Relaxed crystal structures

NbRh2Be (P4/mmm), relaxed in r2SCAN:
{"group": "P4/mmm", "cell": {"a": 2.85, "c": 6.47}, "sites": [["Nb", "1a", 0, 0, 0], ["Rh", "2h", 0.5, 0.5, 0.2896], ["Be", "1b", 0, 0, 0.5]]}

Rh2BeAl (Fm-3m), relaxed in r2SCAN:
{"group": "Fm-3m", "cell": {"a": 5.763}, "sites": [["Al", "4a", 0, 0, 0], ["Be", "4b", 0.5, 0.5, 0.5], ["Rh", "8c", 0.25, 0.25, 0.25]]}

TiRh2Be (P4/mmm), relaxed in r2SCAN:
{"group": "P4/mmm", "cell": {"a": 2.983, "c": 5.719}, "sites": [["Ti", "1a", 0, 0, 0], ["Rh", "2h", 0.5, 0.5, 0.2644], ["Be", "1b", 0, 0, 0.5]]}

Rh2BeAl (P4/mmm), relaxed in r2SCAN:
{"group": "P4/mmm", "cell": {"a": 2.877, "c": 5.739}, "sites": [["Al", "1a", 0, 0, 0], ["Rh", "2h", 0.5, 0.5, 0.2636], ["Be", "1b", 0, 0, 0.5]]}

ScRh2Be (P4/mmm), relaxed in r2SCAN:
{"group": "P4/mmm", "cell": {"a": 3.017, "c": 5.957}, "sites": [["Sc", "1a", 0, 0, 0], ["Rh", "2h", 0.5, 0.5, 0.2798], ["Be", "1b", 0, 0, 0.5]]}

Pd2BeAl (P4/mmm), relaxed in r2SCAN:
{"group": "P4/mmm", "cell": {"a": 2.93, "c": 5.929}, "sites": [["Al", "1a", 0, 0, 0], ["Pd", "2h", 0.5, 0.5, 0.2645], ["Be", "1b", 0, 0, 0.5]]}

Sc2PtBe (Fm-3m), relaxed in r2SCAN:
{"group": "Fm-3m", "cell": {"a": 6.475}, "sites": [["Pt", "4a", 0, 0, 0], ["Be", "4b", 0.5, 0.5, 0.5], ["Sc", "8c", 0.25, 0.25, 0.25]]}

Rh2BeAl (Cmmm), relaxed in r2SCAN:
{"group": "Cmmm", "cell": {"a": 5.742, "b": 11.517, "c": 2.882}, "sites": [["Al", "4i", 0, 0.1222, 0], ["Be", "4i", 0, 0.3698, 0], ["Rh", "4h", 0.2663, 0, 0.5], ["Rh", "4f", 0.25, 0.25, 0.5]]}

Rh2BeAl (P21), relaxed in r2SCAN:
{"group": "P2_1", "cell": {"a": 4.618, "b": 4.678, "c": 4.623, "beta": 87.81}, "sites": [["Rh", "2a", 0.1455, 0.145, 0.9035], ["Rh", "2a", 0.3594, 0.8642, 0.3795], ["Al", "2a", 0.8381, 0.8593, 0.5964], ["Be", "2a", 0.6564, 0.1633, 0.0973]]}

Pd2BeAl (P21), relaxed in r2SCAN:
{"group": "P2_1", "cell": {"a": 4.684, "b": 4.744, "c": 4.705, "beta": 88.3}, "sites": [["Pd", "2a", 0.155, 0.145, 0.9041], ["Pd", "2a", 0.3548, 0.8535, 0.3895], ["Al", "2a", 0.8388, 0.8519, 0.6001], ["Be", "2a", 0.6593, 0.1605, 0.093]]}
